Relaxed structures: P-6m2 NbN(10-10) on I-42m Cu2HgSiTe4(001)

9 cells of NbN(10-10) on 2 of Cu2HgSiTe4(001), with [1-210] along [110]; the film is strained by +0.4% and −2.1% in the plane and +0.5% along its normal. The learned potential PET-MAD placed the film on the substrate, for up to three pairs of terminations. DFT then relaxed up to 6 Å on each side of the interface, with the rest of the substrate held and the rest of the film rigid, and the same atoms of each slab alone.

The interface (16 Cu, 8 Hg, 45 N, 45 Nb, 8 Si and 32 Te atoms), relaxed in r2SCAN+rVV10:
154
Lattice="6.1213 6.1213 0 -6.1213 6.1213 0 0 0 48" pbc="T T F"
Te -1.153 1.529 6.596
Te 1.196 4.625 6.596
Cu -3.062 6.167 6.568
Cu 3.059 6.167 6.568
Te -1.153 7.65 6.596
Te 1.196 10.746 6.596
Hg -3.069 9.167 8.093
Hg 3.053 9.167 8.093
Si -0.002 6.12 8.259
Si 6.12 6.12 8.259
Te -1.434 4.707 9.812
Te 4.687 4.707 9.812
Te -4.695 7.532 9.82
Te 1.426 7.532 9.82
Cu 0 3.061 11.165
Cu -3.061 6.121 11.165
Cu 3.061 6.121 11.165
Cu 0 9.182 11.165
Te -1.658 1.659 12.515
Te -4.463 4.463 12.515
Te 1.658 4.463 12.515
Te -1.659 7.78 12.515
Hg 0 0 14.113
Si -3.061 3.061 14.113
Si 3.061 3.061 14.113
Hg 0 6.121 14.113
Te 1.659 1.659 15.711
Te -1.659 4.463 15.711
Te 4.463 4.463 15.711
Te 1.658 7.78 15.711
Cu 0 3.061 17.061
Cu -3.061 6.121 17.061
Cu 3.061 6.121 17.061
Cu 0 9.182 17.061
Te -1.402 1.402 18.412
Te -4.719 4.719 18.412
Te 1.402 4.719 18.412
Te -1.402 7.523 18.412
Si 0 0 20.01
Hg -3.061 3.061 20.01
Hg 3.061 3.061 20.01
Si 0 6.121 20.01
Te 1.402 1.402 21.608
Te -1.402 4.719 21.608
Te 4.719 4.719 21.608
Te 1.402 7.523 21.608
Cu 0 3.061 22.958
Cu -3.061 6.121 22.958
Cu 3.061 6.121 22.958
Cu 0 9.182 22.958
Te -4.446 4.469 24.286
Te 1.588 4.513 24.292
Te -1.585 7.724 24.293
Te 4.449 7.777 24.285
Si -3.069 9.167 25.758
Si -3.044 3.076 25.908
Hg 6.107 6.109 25.926
Hg 0.02 6.136 26.173
Te 4.156 4.67 27.334
Te -4.192 7.554 27.335
Te -1.59 4.321 27.617
Te 1.626 7.963 27.616
Cu 0.387 2.978 28.614
Cu -0.33 9.332 28.601
N -0.955 1.111 30.51
N -3.001 3.153 30.548
N 1.059 3.164 30.459
N -5.041 5.2 30.512
N 3.123 5.189 30.528
N -2.996 7.244 30.527
N -0.935 9.266 30.466
N -0.958 5.215 30.555
N 1.081 7.214 30.564
Nb 1.084 1.101 31.136
Nb 3.122 3.155 31.133
Nb -3.001 5.199 31.136
Nb 5.162 5.21 31.139
Nb 3.124 7.233 31.138
Nb -0.976 3.158 31.159
Nb 1.084 5.21 31.16
Nb -0.96 7.22 31.162
Nb 1.1 9.275 31.16
N 0.063 2.137 32.892
N -1.98 4.177 32.911
N 2.1 4.171 32.891
N -4.021 6.217 32.898
N 0.062 6.215 32.918
N 4.146 6.215 32.898
N -1.976 8.26 32.892
N 2.104 8.255 32.912
N 0.061 10.295 32.893
Nb 0.062 0.095 33.749
Nb 2.103 2.135 33.748
Nb 4.142 4.175 33.748
Nb -1.978 2.134 33.756
Nb -4.019 4.176 33.756
Nb 0.06 4.174 33.758
Nb -1.98 6.217 33.758
Nb 2.103 6.215 33.758
Nb 0.063 8.258 33.759
N -0.957 1.115 35.473
N -2.998 3.156 35.473
N 1.083 3.156 35.473
N -5.038 5.196 35.473
N -0.957 5.196 35.473
N 3.124 5.196 35.473
N -2.998 7.237 35.473
N 1.083 7.237 35.473
N -0.957 9.277 35.473
Nb 1.08 1.114 36.333
Nb -0.96 3.154 36.333
Nb 3.121 3.154 36.333
Nb -3 5.195 36.333
Nb 1.08 5.195 36.333
Nb 5.161 5.195 36.333
Nb -0.96 7.235 36.333
Nb 3.121 7.235 36.333
Nb 1.08 9.276 36.333
N 0.06 2.135 38.041
N -1.98 4.175 38.041
N 2.1 4.175 38.041
N -4.021 6.215 38.041
N 0.06 6.215 38.041
N 4.141 6.215 38.041
N -1.98 8.256 38.041
N 2.1 8.256 38.041
N 0.06 10.296 38.041
Nb 0.06 0.093 38.91
Nb -1.981 2.134 38.91
Nb 2.1 2.134 38.91
Nb -4.021 4.174 38.91
Nb 0.06 4.174 38.91
Nb 4.141 4.174 38.91
Nb -1.981 6.215 38.91
Nb 2.1 6.215 38.91
Nb 0.06 8.255 38.91
N -0.96 1.115 40.59
N -3.001 3.155 40.59
N 1.08 3.155 40.59
N -5.041 5.196 40.59
N -0.96 5.196 40.59
N 3.121 5.196 40.59
N -3.001 7.236 40.59
N 1.08 7.236 40.59
N -0.96 9.277 40.59
Nb 1.081 1.118 41.462
Nb -0.96 3.158 41.462
Nb 3.121 3.158 41.462
Nb -3 5.199 41.462
Nb 1.081 5.199 41.462
Nb 5.162 5.199 41.462
Nb -0.96 7.239 41.462
Nb 3.121 7.239 41.462
Nb 1.081 9.28 41.462

The strained slab of P-6m2 NbN(10-10) alone (45 N and 45 Nb atoms), relaxed in r2SCAN+rVV10:
90
Lattice="6.1213 6.1213 0 -6.1213 6.1213 0 0 0 24" pbc="T T F"
N -0.956 1.121 6.523
N -2.996 3.161 6.523
N 1.085 3.161 6.523
N -5.037 5.202 6.523
N -0.956 5.202 6.523
N 3.125 5.202 6.523
N -2.996 7.242 6.523
N 1.085 7.242 6.523
N -0.956 9.283 6.523
Nb 1.084 1.121 7.141
Nb -0.956 3.162 7.141
Nb 3.125 3.162 7.141
Nb -2.997 5.202 7.141
Nb 1.084 5.202 7.141
Nb 5.165 5.202 7.141
Nb -0.956 7.243 7.141
Nb 3.125 7.243 7.141
Nb 1.084 9.283 7.141
N 0.064 2.141 8.908
N -1.976 4.181 8.908
N 2.105 4.181 8.908
N -4.016 6.222 8.908
N 0.064 6.222 8.908
N 4.145 6.222 8.908
N -1.976 8.262 8.908
N 2.105 8.262 8.908
N 0.065 10.303 8.908
Nb 0.064 0.101 9.763
Nb -1.976 2.141 9.763
Nb 2.105 2.141 9.763
Nb -4.016 4.181 9.763
Nb 0.064 4.181 9.763
Nb 4.145 4.181 9.763
Nb -1.976 6.222 9.763
Nb 2.105 6.222 9.763
Nb 0.064 8.262 9.763
N -0.954 1.122 11.484
N -2.995 3.162 11.484
N 1.086 3.162 11.484
N -5.035 5.202 11.484
N -0.954 5.203 11.484
N 3.127 5.202 11.484
N -2.995 7.243 11.484
N 1.086 7.243 11.484
N -0.954 9.283 11.484
Nb 1.083 1.12 12.344
Nb -0.957 3.161 12.344
Nb 3.124 3.161 12.344
Nb -2.998 5.201 12.344
Nb 1.083 5.201 12.344
Nb 5.164 5.201 12.344
Nb -0.957 7.242 12.344
Nb 3.124 7.242 12.344
Nb 1.083 9.282 12.344
N 0.063 2.141 14.051
N -1.978 4.181 14.051
N 2.103 4.181 14.051
N -4.018 6.222 14.051
N 0.063 6.222 14.051
N 4.144 6.222 14.051
N -1.978 8.262 14.051
N 2.103 8.262 14.051
N 0.063 10.303 14.051
Nb 0.063 0.1 14.92
Nb -1.978 2.14 14.92
Nb 2.103 2.14 14.92
Nb -4.018 4.181 14.92
Nb 0.063 4.181 14.92
Nb 4.143 4.181 14.92
Nb -1.978 6.221 14.92
Nb 2.103 6.221 14.92
Nb 0.063 8.261 14.92
N -0.957 1.121 16.601
N -2.998 3.162 16.601
N 1.083 3.162 16.601
N -5.038 5.202 16.601
N -0.957 5.202 16.601
N 3.123 5.202 16.601
N -2.998 7.242 16.601
N 1.083 7.242 16.601
N -0.957 9.283 16.601
Nb 1.084 1.124 17.473
Nb -0.957 3.165 17.473
Nb 3.124 3.165 17.473
Nb -2.997 5.205 17.473
Nb 1.084 5.205 17.473
Nb 5.165 5.205 17.473
Nb -0.957 7.246 17.473
Nb 3.124 7.246 17.473
Nb 1.084 9.286 17.473
